Mg4Sb2Se (P4/mmm)

This crystal was derived from Mg4As2Se (P4/mmm; itself a randomly generated crystal) by replacing As by Sb.

We optimised the atoms and lattice with plane-wave LDA in our DFT code, keeping the symmetry. For comparison we relaxed it with the machine-learned potential PET-OMat-S and PBEsol (VASP).

Computing times, on virtual CPUs of a shared Intel Xeon (Granite Rapids) server
Method | k-points | One run
LDA (our DFT code) | 7×7×7 | 66 s on 1 CPU
PBEsol (VASP) | 7×7×7 | not given
r2SCAN (VASP) | 7×7×7 | not given
PET-OMat-S | n/a | under 1 s on 1 CPU
One run is the wall time to compute the 7-atom cell from scratch, at fixed geometry with those k-points, plus any analysis of its bands, orbitals and charges, which differs between methods.

A machine-learned potential finds that this structure, once disturbed, distorts and gains at least 65 meV per atom. The density of states is a broadened average over interpolated bands, and can be 20% or more from the value at the Fermi level itself.

The crystal is tetragonal (P4/mmm). Its primitive cell in extended XYZ format, in Å:
7
Lattice="5.673 0 0 0 5.673 0 0 0 5.5662" pbc="T T T"
Mg 0 2.836 0
Mg 2.836 2.836 2.783
Mg 0 0 2.783
Mg 2.836 0 0
Sb 0 2.836 2.783
Sb 2.836 0 2.783
Se 2.836 2.836 0

At 0 K, LDA finds it unstable, with imaginary vibration at the zone centre (down to 36i cm⁻¹).

Property | LDA | PET-OMat-S | PBEsol
Formation energy (eV/atom) | −0.363 | −0.320 | −0.337
Volume per atom (Å³) | 25.59 | 27.36 | 26.44
Density of states at E_F (states/eV per atom) | 0.38 | n/a | 0.39
Highest phonon at Γ (cm⁻¹) | 282 | 284 | n/a

It has no band gap in LDA, and the states at the Fermi level are mainly Sb p.